Relaxed structures from a DFT study of atomic Cl adsorbed on Ir(111) precovered with 7.8 Cl per nm²

They can include metastable forms and reference structures, such as a clean host or a free molecule. Learned potentials proposed many of the starting structures, and made any amorphous part.

A slab (Cl9Ir96), relaxed in rev-vdW-DF2 with the first 64 atoms held:
105
Lattice="10.9144 0 0 -5.4572 9.4522 0 0 0 27.5" pbc="T T F"
Ir 1.364 0.788 6
Ir 4.093 0.788 6
Ir 6.822 0.788 6
Ir 9.55 0.788 6
Ir 0 3.151 6
Ir 2.729 3.151 6
Ir 5.457 3.151 6
Ir 8.186 3.151 6
Ir -1.364 5.514 6
Ir 1.364 5.514 6
Ir 4.093 5.514 6
Ir 6.822 5.514 6
Ir -2.729 7.877 6
Ir 0 7.877 6
Ir 2.729 7.877 6
Ir 5.457 7.877 6
Ir 0 0 8.228
Ir 2.729 0 8.228
Ir 5.457 0 8.228
Ir 8.186 0 8.228
Ir -1.364 2.363 8.228
Ir 1.364 2.363 8.228
Ir 4.093 2.363 8.228
Ir 6.822 2.363 8.228
Ir -2.729 4.726 8.228
Ir 0 4.726 8.228
Ir 2.729 4.726 8.228
Ir 5.457 4.726 8.228
Ir -4.093 7.089 8.228
Ir -1.364 7.089 8.228
Ir 1.364 7.089 8.228
Ir 4.093 7.089 8.228
Ir 0 1.575 10.456
Ir 2.729 1.575 10.456
Ir 5.457 1.575 10.456
Ir 8.186 1.575 10.456
Ir -1.364 3.938 10.456
Ir 1.364 3.938 10.456
Ir 4.093 3.938 10.456
Ir 6.822 3.938 10.456
Ir -2.729 6.301 10.456
Ir 0 6.301 10.456
Ir 2.729 6.301 10.456
Ir 5.457 6.301 10.456
Ir -4.093 8.665 10.456
Ir -1.364 8.665 10.456
Ir 1.364 8.665 10.456
Ir 4.093 8.665 10.456
Ir 1.364 0.788 12.684
Ir 4.093 0.788 12.684
Ir 6.822 0.788 12.684
Ir 9.55 0.788 12.684
Ir 0 3.151 12.684
Ir 2.729 3.151 12.684
Ir 5.457 3.151 12.684
Ir 8.186 3.151 12.684
Ir -1.364 5.514 12.684
Ir 1.364 5.514 12.684
Ir 4.093 5.514 12.684
Ir 6.822 5.514 12.684
Ir -2.729 7.877 12.684
Ir 0 7.877 12.684
Ir 2.729 7.877 12.684
Ir 5.457 7.877 12.684
Ir 1.381 2.361 14.879
Ir 4.092 2.366 14.941
Ir 6.807 2.365 14.888
Ir 9.552 2.352 14.867
Ir 0.016 4.732 14.879
Ir 8.184 4.725 14.908
Ir -1.365 7.089 14.874
Ir 1.383 7.083 14.95
Ir -2.731 9.444 14.872
Ir 0.01 9.449 14.861
Ir 2.738 9.447 14.943
Ir 5.452 9.445 14.937
Ir 2.745 4.731 14.97
Ir 5.454 4.732 14.974
Ir 4.101 7.084 14.996
Ir 6.815 7.083 14.961
Ir -0.005 1.571 17.038
Ir -1.346 3.94 17.003
Ir -1.353 8.659 17.004
Ir 2.743 1.541 17.078
Ir 5.445 1.544 17.06
Ir 8.18 1.587 17.075
Ir 1.388 3.935 17.071
Ir 6.835 3.919 17.09
Ir -2.702 6.305 17.09
Ir -0.008 6.315 17.081
Ir -4.069 8.665 17.096
Ir 1.356 8.666 17.079
Ir 4.096 3.904 17.162
Ir 2.708 6.298 17.175
Ir 5.498 6.294 17.182
Ir 4.097 8.697 17.16
Cl 0.131 3.129 18.998
Cl 5.767 0.088 19.09
Cl 2.133 0.301 19.134
Cl 7.637 2.902 19.125
Cl -1.379 6.307 19.139
Cl 4.057 3.485 19.428
Cl 2.332 6.292 19.439
Cl 4.064 9.11 19.424
Cl 5.834 6.299 19.451

A slab (Cl9Ir96), relaxed in rev-vdW-DF2 with the first 64 atoms held:
105
Lattice="10.9144 0 0 -5.4572 9.4522 0 0 0 27.5" pbc="T T F"
Ir 1.364 0.788 6
Ir 4.093 0.788 6
Ir 6.822 0.788 6
Ir 9.55 0.788 6
Ir 0 3.151 6
Ir 2.729 3.151 6
Ir 5.457 3.151 6
Ir 8.186 3.151 6
Ir -1.364 5.514 6
Ir 1.364 5.514 6
Ir 4.093 5.514 6
Ir 6.822 5.514 6
Ir -2.729 7.877 6
Ir 0 7.877 6
Ir 2.729 7.877 6
Ir 5.457 7.877 6
Ir 0 0 8.228
Ir 2.729 0 8.228
Ir 5.457 0 8.228
Ir 8.186 0 8.228
Ir -1.364 2.363 8.228
Ir 1.364 2.363 8.228
Ir 4.093 2.363 8.228
Ir 6.822 2.363 8.228
Ir -2.729 4.726 8.228
Ir 0 4.726 8.228
Ir 2.729 4.726 8.228
Ir 5.457 4.726 8.228
Ir -4.093 7.089 8.228
Ir -1.364 7.089 8.228
Ir 1.364 7.089 8.228
Ir 4.093 7.089 8.228
Ir 0 1.575 10.456
Ir 2.729 1.575 10.456
Ir 5.457 1.575 10.456
Ir 8.186 1.575 10.456
Ir -1.364 3.938 10.456
Ir 1.364 3.938 10.456
Ir 4.093 3.938 10.456
Ir 6.822 3.938 10.456
Ir -2.729 6.301 10.456
Ir 0 6.301 10.456
Ir 2.729 6.301 10.456
Ir 5.457 6.301 10.456
Ir -4.093 8.665 10.456
Ir -1.364 8.665 10.456
Ir 1.364 8.665 10.456
Ir 4.093 8.665 10.456
Ir 1.364 0.788 12.684
Ir 4.093 0.788 12.684
Ir 6.822 0.788 12.684
Ir 9.55 0.788 12.684
Ir 0 3.151 12.684
Ir 2.729 3.151 12.684
Ir 5.457 3.151 12.684
Ir 8.186 3.151 12.684
Ir -1.364 5.514 12.684
Ir 1.364 5.514 12.684
Ir 4.093 5.514 12.684
Ir 6.822 5.514 12.684
Ir -2.729 7.877 12.684
Ir 0 7.877 12.684
Ir 2.729 7.877 12.684
Ir 5.457 7.877 12.684
Ir 10.898 0.007 14.89
Ir 4.098 2.337 14.89
Ir -1.367 2.368 14.932
Ir 1.367 2.361 14.853
Ir 6.834 2.353 14.938
Ir -2.716 4.719 14.871
Ir 0.022 4.736 14.888
Ir 2.741 4.725 14.932
Ir 5.454 4.719 14.873
Ir -4.088 7.097 14.87
Ir -1.357 7.096 14.937
Ir 4.086 7.084 14.936
Ir -2.73 9.441 14.932
Ir 1.375 7.097 14.983
Ir 0.013 9.439 14.98
Ir 2.721 9.448 14.979
Ir 0.008 1.598 17.047
Ir 2.709 1.562 17.043
Ir 1.393 3.919 17.043
Ir 6.858 3.931 17.037
Ir -2.732 6.322 17.031
Ir 5.453 6.274 17.03
Ir 5.448 1.575 17.105
Ir 8.207 1.604 17.148
Ir 4.106 3.9 17.078
Ir -1.328 3.951 17.079
Ir 0.009 6.284 17.108
Ir -4.115 8.674 17.081
Ir 4.113 8.668 17.104
Ir 2.762 6.265 17.152
Ir -1.394 8.656 17.153
Ir 1.373 8.66 17.197
Cl 1.375 2.355 19.042
Cl 6.829 5.514 18.977
Cl 4.846 2.718 19.142
Cl -0.675 5.189 19.142
Cl 5.403 8.62 19.142
Cl 8.424 1.959 19.422
Cl 2.959 5.901 19.424
Cl -1.798 8.665 19.426
Cl 1.38 8.658 19.471

A slab (Cl9Ir96), relaxed in rev-vdW-DF2 with the first 64 atoms held:
105
Lattice="10.9144 0 0 -5.4572 9.4522 0 0 0 27.5" pbc="T T F"
Ir 1.364 0.788 6
Ir 4.093 0.788 6
Ir 6.822 0.788 6
Ir 9.55 0.788 6
Ir 0 3.151 6
Ir 2.729 3.151 6
Ir 5.457 3.151 6
Ir 8.186 3.151 6
Ir -1.364 5.514 6
Ir 1.364 5.514 6
Ir 4.093 5.514 6
Ir 6.822 5.514 6
Ir -2.729 7.877 6
Ir 0 7.877 6
Ir 2.729 7.877 6
Ir 5.457 7.877 6
Ir 0 0 8.228
Ir 2.729 0 8.228
Ir 5.457 0 8.228
Ir 8.186 0 8.228
Ir -1.364 2.363 8.228
Ir 1.364 2.363 8.228
Ir 4.093 2.363 8.228
Ir 6.822 2.363 8.228
Ir -2.729 4.726 8.228
Ir 0 4.726 8.228
Ir 2.729 4.726 8.228
Ir 5.457 4.726 8.228
Ir -4.093 7.089 8.228
Ir -1.364 7.089 8.228
Ir 1.364 7.089 8.228
Ir 4.093 7.089 8.228
Ir 0 1.575 10.456
Ir 2.729 1.575 10.456
Ir 5.457 1.575 10.456
Ir 8.186 1.575 10.456
Ir -1.364 3.938 10.456
Ir 1.364 3.938 10.456
Ir 4.093 3.938 10.456
Ir 6.822 3.938 10.456
Ir -2.729 6.301 10.456
Ir 0 6.301 10.456
Ir 2.729 6.301 10.456
Ir 5.457 6.301 10.456
Ir -4.093 8.665 10.456
Ir -1.364 8.665 10.456
Ir 1.364 8.665 10.456
Ir 4.093 8.665 10.456
Ir 1.364 0.788 12.684
Ir 4.093 0.788 12.684
Ir 6.822 0.788 12.684
Ir 9.55 0.788 12.684
Ir 0 3.151 12.684
Ir 2.729 3.151 12.684
Ir 5.457 3.151 12.684
Ir 8.186 3.151 12.684
Ir -1.364 5.514 12.684
Ir 1.364 5.514 12.684
Ir 4.093 5.514 12.684
Ir 6.822 5.514 12.684
Ir -2.729 7.877 12.684
Ir 0 7.877 12.684
Ir 2.729 7.877 12.684
Ir 5.457 7.877 12.684
Ir -0.003 0.005 14.932
Ir -1.352 2.356 14.871
Ir 1.386 2.373 14.888
Ir 4.106 2.363 14.932
Ir 6.818 2.357 14.873
Ir -2.723 4.734 14.87
Ir 0.007 4.733 14.937
Ir 5.45 4.721 14.936
Ir -1.366 7.079 14.932
Ir 6.805 7.096 14.89
Ir 0.005 9.427 14.89
Ir 2.74 9.443 14.938
Ir -2.727 9.451 14.853
Ir 2.739 4.734 14.983
Ir 1.377 7.076 14.98
Ir 4.085 7.085 14.978
Ir 2.757 1.556 17.043
Ir 8.222 1.568 17.038
Ir 6.817 3.912 17.03
Ir -1.368 3.96 17.031
Ir -4.086 8.687 17.047
Ir -1.384 8.651 17.043
Ir 5.47 1.537 17.078
Ir 0.036 1.588 17.08
Ir 1.373 3.921 17.108
Ir -2.751 6.311 17.081
Ir 5.477 6.305 17.104
Ir 1.355 8.665 17.105
Ir 4.113 8.693 17.148
Ir 4.126 3.902 17.152
Ir -0.03 6.294 17.153
Ir 2.737 6.297 17.197
Cl 8.192 3.153 18.978
Cl -2.713 9.447 19.041
Cl 6.211 0.357 19.142
Cl 0.687 2.825 19.141
Cl 6.767 6.26 19.142
Cl 4.323 3.539 19.425
Cl -0.434 6.303 19.427
Cl 4.333 9.051 19.422
Cl 2.745 6.297 19.471

A slab (Cl9Ir96), relaxed in rev-vdW-DF2 with the first 64 atoms held:
105
Lattice="10.9144 0 0 -5.4572 9.4522 0 0 0 27.5" pbc="T T F"
Ir 1.364 0.788 6
Ir 4.093 0.788 6
Ir 6.822 0.788 6
Ir 9.55 0.788 6
Ir 0 3.151 6
Ir 2.729 3.151 6
Ir 5.457 3.151 6
Ir 8.186 3.151 6
Ir -1.364 5.514 6
Ir 1.364 5.514 6
Ir 4.093 5.514 6
Ir 6.822 5.514 6
Ir -2.729 7.877 6
Ir 0 7.877 6
Ir 2.729 7.877 6
Ir 5.457 7.877 6
Ir 0 0 8.228
Ir 2.729 0 8.228
Ir 5.457 0 8.228
Ir 8.186 0 8.228
Ir -1.364 2.363 8.228
Ir 1.364 2.363 8.228
Ir 4.093 2.363 8.228
Ir 6.822 2.363 8.228
Ir -2.729 4.726 8.228
Ir 0 4.726 8.228
Ir 2.729 4.726 8.228
Ir 5.457 4.726 8.228
Ir -4.093 7.089 8.228
Ir -1.364 7.089 8.228
Ir 1.364 7.089 8.228
Ir 4.093 7.089 8.228
Ir 0 1.575 10.456
Ir 2.729 1.575 10.456
Ir 5.457 1.575 10.456
Ir 8.186 1.575 10.456
Ir -1.364 3.938 10.456
Ir 1.364 3.938 10.456
Ir 4.093 3.938 10.456
Ir 6.822 3.938 10.456
Ir -2.729 6.301 10.456
Ir 0 6.301 10.456
Ir 2.729 6.301 10.456
Ir 5.457 6.301 10.456
Ir -4.093 8.665 10.456
Ir -1.364 8.665 10.456
Ir 1.364 8.665 10.456
Ir 4.093 8.665 10.456
Ir 1.364 0.788 12.684
Ir 4.093 0.788 12.684
Ir 6.822 0.788 12.684
Ir 9.55 0.788 12.684
Ir 0 3.151 12.684
Ir 2.729 3.151 12.684
Ir 5.457 3.151 12.684
Ir 8.186 3.151 12.684
Ir -1.364 5.514 12.684
Ir 1.364 5.514 12.684
Ir 4.093 5.514 12.684
Ir 6.822 5.514 12.684
Ir -2.729 7.877 12.684
Ir 0 7.877 12.684
Ir 2.729 7.877 12.684
Ir 5.457 7.877 12.684
Ir 5.461 0.005 14.861
Ir 1.382 2.365 14.878
Ir 6.825 2.366 14.943
Ir 9.548 2.361 14.868
Ir 0.013 4.736 14.88
Ir 8.18 4.716 14.936
Ir -1.369 7.084 14.871
Ir 1.371 7.08 14.942
Ir -2.727 9.447 14.87
Ir 2.726 9.432 14.887
Ir 5.46 9.443 14.906
Ir 4.103 2.373 14.952
Ir 2.747 4.729 14.97
Ir 5.463 4.724 14.995
Ir 4.102 7.074 14.975
Ir 6.817 7.077 14.96
Ir 0.018 1.571 17.004
Ir -1.355 3.921 17.037
Ir -1.358 8.662 17.002
Ir 2.743 1.548 17.079
Ir 8.209 1.547 17.069
Ir 5.46 1.556 17.082
Ir 1.382 3.943 17.069
Ir -2.709 6.307 17.092
Ir -0.016 6.318 17.077
Ir -4.067 8.668 17.09
Ir 1.333 8.662 17.06
Ir 4.091 8.663 17.091
Ir 4.087 3.912 17.177
Ir 6.868 3.908 17.159
Ir 2.704 6.311 17.162
Ir 5.479 6.32 17.18
Cl 0.053 3.303 19.008
Cl 5.739 0.232 19.099
Cl 2.052 0.373 19.136
Cl 9.089 0.441 19.119
Cl -1.394 6.444 19.131
Cl 3.906 3.584 19.44
Cl 7.203 3.681 19.424
Cl 2.338 6.482 19.428
Cl 5.659 6.615 19.447

A slab (Cl8Ir96), relaxed in rev-vdW-DF2 with the first 64 atoms held:
104
Lattice="10.9144 0 0 -5.4572 9.4522 0 0 0 27.5" pbc="T T F"
Ir 1.364 0.788 6
Ir 4.093 0.788 6
Ir 6.822 0.788 6
Ir 9.55 0.788 6
Ir 0 3.151 6
Ir 2.729 3.151 6
Ir 5.457 3.151 6
Ir 8.186 3.151 6
Ir -1.364 5.514 6
Ir 1.364 5.514 6
Ir 4.093 5.514 6
Ir 6.822 5.514 6
Ir -2.729 7.877 6
Ir 0 7.877 6
Ir 2.729 7.877 6
Ir 5.457 7.877 6
Ir 0 0 8.228
Ir 2.729 0 8.228
Ir 5.457 0 8.228
Ir 8.186 0 8.228
Ir -1.364 2.363 8.228
Ir 1.364 2.363 8.228
Ir 4.093 2.363 8.228
Ir 6.822 2.363 8.228
Ir -2.729 4.726 8.228
Ir 0 4.726 8.228
Ir 2.729 4.726 8.228
Ir 5.457 4.726 8.228
Ir -4.093 7.089 8.228
Ir -1.364 7.089 8.228
Ir 1.364 7.089 8.228
Ir 4.093 7.089 8.228
Ir 0 1.575 10.456
Ir 2.729 1.575 10.456
Ir 5.457 1.575 10.456
Ir 8.186 1.575 10.456
Ir -1.364 3.938 10.456
Ir 1.364 3.938 10.456
Ir 4.093 3.938 10.456
Ir 6.822 3.938 10.456
Ir -2.729 6.301 10.456
Ir 0 6.301 10.456
Ir 2.729 6.301 10.456
Ir 5.457 6.301 10.456
Ir -4.093 8.665 10.456
Ir -1.364 8.665 10.456
Ir 1.364 8.665 10.456
Ir 4.093 8.665 10.456
Ir 1.364 0.788 12.684
Ir 4.093 0.788 12.684
Ir 6.822 0.788 12.684
Ir 9.55 0.788 12.684
Ir 0 3.151 12.684
Ir 2.729 3.151 12.684
Ir 5.457 3.151 12.684
Ir 8.186 3.151 12.684
Ir -1.364 5.514 12.684
Ir 1.364 5.514 12.684
Ir 4.093 5.514 12.684
Ir 6.822 5.514 12.684
Ir -2.729 7.877 12.684
Ir 0 7.877 12.684
Ir 2.729 7.877 12.684
Ir 5.457 7.877 12.684
Ir 0.004 0.002 14.926
Ir 5.456 0.001 14.856
Ir 1.374 2.356 14.88
Ir 4.11 2.369 14.89
Ir 6.828 2.367 14.94
Ir 9.545 2.36 14.878
Ir 0.008 4.732 14.874
Ir 2.732 4.731 14.943
Ir 8.185 4.712 14.933
Ir -4.081 7.075 14.915
Ir -1.368 7.098 14.887
Ir 1.361 7.077 14.942
Ir 2.726 9.432 14.885
Ir 2.715 0.002 14.961
Ir 5.457 4.731 14.981
Ir 4.096 7.085 14.951
Ir 5.485 1.558 17.048
Ir -1.375 3.904 17.037
Ir 1.361 3.963 17.037
Ir 1.338 8.651 17.049
Ir 0.044 1.555 17.054
Ir 2.752 1.571 17.105
Ir 8.191 1.554 17.085
Ir 4.103 3.922 17.115
Ir -2.691 6.3 17.079
Ir -0.008 6.31 17.09
Ir 5.482 6.303 17.122
Ir -4.077 8.654 17.133
Ir -1.366 8.691 17.066
Ir 4.051 8.68 17.076
Ir 6.837 3.925 17.169
Ir 2.731 6.292 17.169
Cl 0.01 3.145 18.984
Cl 8.887 0.423 19.142
Cl 3.391 2.775 19.146
Cl -1.353 6.245 19.14
Cl 0.017 9.437 19.057
Cl 6.111 7.509 19.159
Cl 6.879 3.829 19.477
Cl 2.619 6.303 19.476
